Relaxed structures: Fddd BaAu2P4(001) on R3m InSe(0001)

4 cells of BaAu2P4(001) on 8 of InSe(0001), with [110] along [41-50]; the film is strained by +1.7% and −5.0% in the plane and +3.1% along its normal. The learned potential PET-MAD placed the film on the substrate, for up to three pairs of terminations. DFT then relaxed up to 6 Å on each side of the interface, with the rest of the substrate held and the rest of the film rigid, and the same atoms of each slab alone.

The interface (40 Au, 20 Ba, 48 In, 80 P and 48 Se atoms), relaxed in r2SCAN+rVV10:
236
Lattice="-2.011 10.4495 0 -10.055 -3.4832 0 0 0 64.8" pbc="T T F"
Se -10.05 -3.477 6.716
Se -8.039 0.006 6.716
Se -4.017 0.006 6.716
Se -10.05 3.489 6.716
Se -6.028 3.489 6.716
Se -2.006 3.489 6.716
Se -8.039 6.972 6.716
Se -4.017 6.972 6.716
In -10.05 -1.155 7.99
In -6.028 -1.155 7.99
In -8.039 2.328 7.99
In -4.017 2.328 7.99
In -10.05 5.812 7.99
In -6.028 5.812 7.99
In -2.006 5.812 7.99
In -4.017 9.295 7.99
In -10.055 -1.161 10.785
In -6.033 -1.161 10.785
In -8.044 2.322 10.785
In -4.022 2.322 10.785
In -10.055 5.805 10.785
In -6.033 5.805 10.785
In -2.011 5.805 10.785
In -4.022 9.288 10.785
Se -8.044 0 12.056
Se -4.022 0 12.056
Se 0 0 12.056
Se -10.055 3.483 12.056
Se -6.033 3.483 12.056
Se -2.011 3.483 12.056
Se -8.044 6.966 12.056
Se -4.022 6.966 12.056
Se -10.055 -1.161 15.16
Se -6.033 -1.161 15.16
Se -8.044 2.322 15.16
Se -4.022 2.322 15.16
Se -10.055 5.805 15.16
Se -6.033 5.805 15.16
Se -2.011 5.805 15.16
Se -4.022 9.288 15.16
In -8.044 -2.322 16.43
In -10.055 1.161 16.43
In -6.033 1.161 16.43
In -2.011 1.161 16.43
In -8.044 4.644 16.43
In -4.022 4.644 16.43
In -6.033 8.127 16.43
In -2.011 8.127 16.43
In -8.044 -2.322 19.218
In -10.055 1.161 19.218
In -6.033 1.161 19.218
In -2.011 1.161 19.218
In -8.044 4.644 19.218
In -4.022 4.644 19.218
In -6.033 8.127 19.218
In -2.011 8.127 19.218
Se -10.055 -1.161 20.488
Se -6.033 -1.161 20.488
Se -8.044 2.322 20.488
Se -4.022 2.322 20.488
Se -10.055 5.805 20.488
Se -6.033 5.805 20.488
Se -2.011 5.805 20.488
Se -4.022 9.288 20.488
Se -8.044 -2.322 23.592
Se -10.055 1.161 23.592
Se -6.033 1.161 23.592
Se -2.011 1.161 23.592
Se -8.044 4.644 23.592
Se -4.022 4.644 23.592
Se -6.033 8.127 23.592
Se -2.011 8.127 23.592
In -0.001 0.001 24.838
In -10.052 3.476 24.843
In -4.022 6.966 24.847
In -8.045 0.001 24.873
In -4.022 0.001 24.856
In -6.034 3.485 24.857
In -2.008 3.485 24.873
In -8.047 6.968 24.853
In -4.025 0.008 27.642
In -0.005 0.003 27.601
In -10.026 3.465 27.614
In -6.048 3.504 27.644
In -8.06 6.978 27.636
In -4.017 6.976 27.621
In -8.048 0.009 27.682
In -2.006 3.487 27.68
Se -1.974 8.125 28.847
Se -8.079 -2.341 28.914
Se -2.002 1.139 28.917
Se -6.022 1.189 28.928
Se -8.062 4.664 28.906
Se -4.034 4.673 28.906
Se -6.027 8.128 28.889
Se -10.055 1.176 28.974
P -5.738 -1.324 31.688
P -3.089 3.183 31.864
P -4.202 8.394 31.861
Au -7.229 1.632 31.97
Au -2.613 5.462 31.965
Au -1.746 0.194 32.123
P -6.606 3.868 32.068
Au -8.019 6.895 32.235
P -7.589 -0.646 32.309
P -2.306 7.742 32.338
P -1.39 2.421 32.787
P -8.292 4.701 33.017
Ba -4.527 0.935 33.72
Ba -9.933 1.785 33.74
Ba -10.947 7.024 33.735
Ba -5.214 6.099 33.823
P -7.106 -0.305 35.565
P -1.623 2.136 35.563
P -7.184 2.884 35.57
P -2.595 4.092 35.58
P -8.163 4.833 35.566
P -2.674 7.349 35.577
P -8.185 8.158 35.573
P -3.599 9.335 35.565
Au -4.89 3.488 35.747
Au -5.895 8.756 35.705
Au -9.391 -0.822 35.765
Au -10.452 4.376 35.778
Au -4.383 0.901 37.454
Au -9.914 1.771 37.454
Au -5.389 6.125 37.454
Au -10.919 6.996 37.454
P -6.675 0.345 37.646
P -2.09 1.454 37.647
P -7.621 2.324 37.647
P -2.15 4.699 37.646
P -7.681 5.57 37.646
P -3.096 6.678 37.647
P -8.626 7.549 37.647
P -3.156 9.924 37.646
Ba -9.411 -0.846 39.406
Ba -4.886 3.508 39.406
Ba -10.416 4.379 39.406
Ba -5.891 8.733 39.406
P -0.576 0.088 41.199
P -2.645 0.827 41.203
P -6.106 0.959 41.199
P -8.175 1.698 41.203
P -1.581 5.313 41.199
P -3.65 6.052 41.203
P -7.111 6.184 41.199
P -9.181 6.922 41.203
Au -6.647 -1.284 41.296
Au -2.123 3.07 41.296
Au -7.653 3.941 41.296
Au -3.128 8.295 41.296
Au -9.416 -0.845 43.194
Au -4.891 3.509 43.194
Au -10.421 4.38 43.194
Au -5.896 8.734 43.194
P -9.935 -3.089 43.287
P -3.339 0.526 43.291
P -5.41 1.265 43.287
P -8.87 1.397 43.291
P -10.941 2.135 43.287
P -4.345 5.751 43.291
P -6.416 6.489 43.287
P -9.875 6.622 43.291
Ba -6.65 -1.277 45.084
Ba -2.125 3.077 45.084
Ba -7.655 3.948 45.084
Ba -3.13 8.302 45.084
P -9.377 -2.467 46.846
P -3.905 -0.094 46.847
P -9.435 0.777 46.847
P -4.853 1.887 46.846
P -10.383 2.758 46.846
P -4.91 5.131 46.847
P -10.44 6.002 46.847
P -5.858 7.112 46.846
Au -1.615 0.468 47.035
Au -7.146 1.338 47.035
Au -2.621 5.692 47.035
Au -8.151 6.563 47.035
Au -6.646 -1.276 48.723
Au -2.121 3.078 48.723
Au -7.651 3.948 48.723
Au -3.127 8.302 48.723
P -8.937 -1.832 48.915
P -4.353 -0.723 48.915
P -9.883 0.147 48.915
P -4.413 2.522 48.915
P -9.943 3.393 48.915
P -5.358 4.501 48.915
P -10.889 5.372 48.915
P -5.418 7.747 48.915
Ba -1.618 0.46 50.674
Ba -7.148 1.331 50.674
Ba -2.623 5.685 50.674
Ba -8.154 6.556 50.674
P -4.907 -1.35 52.471
P -8.368 -1.218 52.467
P -10.438 -0.479 52.471
P -3.844 3.136 52.467
P -5.913 3.875 52.471
P -9.374 4.007 52.467
P -11.443 4.745 52.471
P -4.849 8.361 52.467
Au -4.385 0.894 52.564
Au -9.915 1.764 52.564
Au -5.391 6.118 52.564
Au -10.921 6.989 52.564
Au -1.618 0.463 54.531
Au -7.148 1.333 54.531
Au -2.623 5.687 54.531
Au -8.153 6.558 54.531
P -5.588 -1.639 54.561
P -7.684 -0.921 54.554
P -1.063 2.715 54.561
P -3.159 3.433 54.554
P -6.594 3.586 54.561
P -8.689 4.304 54.554
P -2.069 7.94 54.561
P -4.165 8.658 54.554
Ba -4.384 0.904 56.392
Ba -9.914 1.775 56.392
Ba -5.389 6.129 56.392
Ba -10.919 6.999 56.392
P -7.122 -0.369 58.038
P -1.632 2.173 58.04
P -7.163 3.044 58.04
P -2.597 3.985 58.038
P -8.127 4.856 58.038
P -2.638 7.397 58.04
P -8.168 8.268 58.04
P -3.602 9.21 58.038
Au -9.403 -0.834 58.241
Au -4.878 3.52 58.241
Au -10.408 4.391 58.241
Au -5.883 8.745 58.241

The strained slab of Fddd BaAu2P4(001) alone (40 Au, 20 Ba and 80 P atoms), relaxed in r2SCAN+rVV10:
140
Lattice="-2.011 10.4495 0 -10.055 -3.4832 0 0 0 40.32" pbc="T T F"
P -1.188 3.054 6.83
P -7.588 -1.249 6.851
P -8.599 3.977 6.883
P -2.18 8.277 6.875
Au -1.581 0.801 7.224
Au -2.612 6.02 7.201
Au -8.184 6.232 7.238
Au -7.201 1.002 7.259
P -2.925 3.755 7.715
P -5.87 -1.955 7.776
P -6.9 3.256 7.837
P -3.897 8.996 7.792
Ba -4.381 0.91 8.913
Ba -9.95 1.783 8.886
Ba -5.389 6.134 8.916
Ba -10.916 7.006 8.892
P -7.12 -0.236 10.708
P -1.654 2.072 10.71
P -7.171 3.02 10.701
P -2.601 4.043 10.704
P -8.125 4.987 10.71
P -2.66 7.292 10.709
P -8.182 8.242 10.703
P -3.611 9.26 10.704
Au -9.414 -0.825 10.858
Au -4.885 3.526 10.913
Au -10.42 4.397 10.862
Au -5.896 8.749 10.913
Au -4.388 0.916 12.591
Au -9.918 1.787 12.591
Au -5.394 6.141 12.591
Au -10.924 7.012 12.591
P -6.68 0.36 12.783
P -2.095 1.469 12.784
P -7.625 2.34 12.784
P -2.155 4.714 12.783
P -7.685 5.585 12.783
P -3.1 6.694 12.784
P -8.631 7.565 12.784
P -3.16 9.939 12.783
Ba -9.415 -0.83 14.543
Ba -4.891 3.524 14.543
Ba -10.421 4.394 14.543
Ba -5.896 8.748 14.543
P -0.58 0.104 16.336
P -2.65 0.842 16.34
P -6.111 0.975 16.336
P -8.18 1.713 16.34
P -1.586 5.328 16.336
P -3.655 6.067 16.34
P -7.116 6.199 16.336
P -9.185 6.938 16.34
Au -6.652 -1.268 16.433
Au -2.127 3.086 16.433
Au -7.658 3.957 16.433
Au -3.133 8.311 16.433
Au -9.42 -0.829 18.331
Au -4.896 3.525 18.331
Au -10.426 4.396 18.331
Au -5.901 8.749 18.331
P -9.94 -3.074 18.424
P -3.344 0.542 18.427
P -5.415 1.28 18.424
P -8.874 1.413 18.427
P -10.945 2.151 18.424
P -4.35 5.767 18.427
P -6.42 6.505 18.424
P -9.88 6.638 18.427
Ba -6.654 -1.261 20.221
Ba -2.13 3.093 20.221
Ba -7.66 3.963 20.221
Ba -3.135 8.317 20.221
P -9.382 -2.452 21.982
P -3.909 -0.078 21.984
P -9.44 0.793 21.984
P -4.857 1.902 21.982
P -10.387 2.773 21.982
P -4.915 5.147 21.984
P -10.445 6.017 21.984
P -5.863 7.127 21.982
Au -1.62 0.483 22.172
Au -7.15 1.354 22.172
Au -2.626 5.708 22.172
Au -8.156 6.579 22.172
Au -6.651 -1.261 23.86
Au -2.126 3.093 23.86
Au -7.656 3.964 23.86
Au -3.131 8.318 23.86
P -8.942 -1.817 24.051
P -4.357 -0.708 24.052
P -9.888 0.163 24.052
P -4.417 2.537 24.051
P -9.948 3.408 24.051
P -5.363 4.517 24.052
P -10.893 5.388 24.052
P -5.423 7.762 24.051
Ba -1.623 0.476 25.811
Ba -7.153 1.347 25.811
Ba -2.628 5.701 25.811
Ba -8.158 6.572 25.811
P -4.912 -1.335 27.608
P -8.373 -1.202 27.604
P -10.442 -0.464 27.608
P -3.848 3.152 27.604
P -5.918 3.89 27.608
P -9.379 4.022 27.604
P -11.448 4.761 27.608
P -4.854 8.376 27.604
Au -4.39 0.909 27.701
Au -9.92 1.78 27.701
Au -5.395 6.134 27.701
Au -10.925 7.005 27.701
P -5.593 -1.623 29.698
P -7.688 -0.905 29.69
Au -1.622 0.478 29.668
Au -7.153 1.349 29.668
P -1.068 2.731 29.698
P -3.164 3.449 29.69
P -6.598 3.602 29.698
P -8.694 4.32 29.69
Au -2.628 5.703 29.668
Au -8.158 6.574 29.668
P -2.074 7.956 29.698
P -4.169 8.674 29.69
Ba -4.388 0.919 31.529
Ba -9.918 1.79 31.529
Ba -5.394 6.144 31.529
Ba -10.924 7.015 31.529
P -7.126 -0.353 33.175
P -1.637 2.188 33.177
P -7.167 3.059 33.177
P -2.602 4.001 33.175
P -8.132 4.871 33.175
P -2.643 7.413 33.177
P -8.173 8.284 33.177
P -3.607 9.225 33.175
Au -9.408 -0.819 33.378
Au -4.883 3.535 33.378
Au -10.413 4.406 33.378
Au -5.888 8.76 33.378
